Relaxed structures from a DFT study of the gas-phase addition Nb((CH3)3CN)(N(CH3)2)3 + NH3 → Nb((CH3)3CNH)(N(CH3)2)3(NH2)

They can include metastable forms and fragments. Learned potentials proposed many of the starting structures.

A free molecule (10 C, 30 H, 5 N and 1 Nb atoms, singlet), relaxed in ωB97X-D3(BJ):
46
pbc="F F F"
Nb -0.051 0.214 0.658
C 0.241 -0.508 -2.651
H 0.993 -1.051 -2.06
H -0.754 -0.863 -2.343
H 0.388 -0.76 -3.713
C 0.37 1.005 -2.44
C 1.784 1.456 -2.848
H 1.902 2.541 -2.694
H 2.54 0.941 -2.238
H 1.985 1.239 -3.911
C -0.662 1.726 -3.324
H -1.683 1.397 -3.077
H -0.607 2.817 -3.171
H -0.483 1.525 -4.393
N 0.134 1.349 -1.03
H 0.095 2.358 -0.954
C -2.246 -1.887 0.609
H -3.184 -1.812 1.194
H -1.492 -2.351 1.26
H -2.442 -2.565 -0.245
N -1.801 -0.584 0.15
C -2.844 0.11 -0.582
H -2.484 1.088 -0.921
H -3.741 0.266 0.049
H -3.164 -0.472 -1.469
C 0.769 -0.454 3.53
H 0.549 -1.197 4.321
H 0.979 0.511 4.039
H 1.686 -0.761 3.01
N -0.337 -0.343 2.597
C -1.561 -0.025 3.305
H -1.486 0.941 3.848
H -1.8 -0.799 4.061
H -2.406 0.052 2.606
C 2.892 -0.324 0.351
H 3.511 -0.587 1.231
H 2.832 0.772 0.29
H 3.417 -0.692 -0.551
N 1.563 -0.893 0.45
C 1.55 -2.338 0.52
H 0.519 -2.719 0.543
H 2.066 -2.707 1.428
H 2.053 -2.784 -0.359
N 0.15 2.04 1.482
H 0.301 2.905 0.983
H -0.04 2.222 2.456
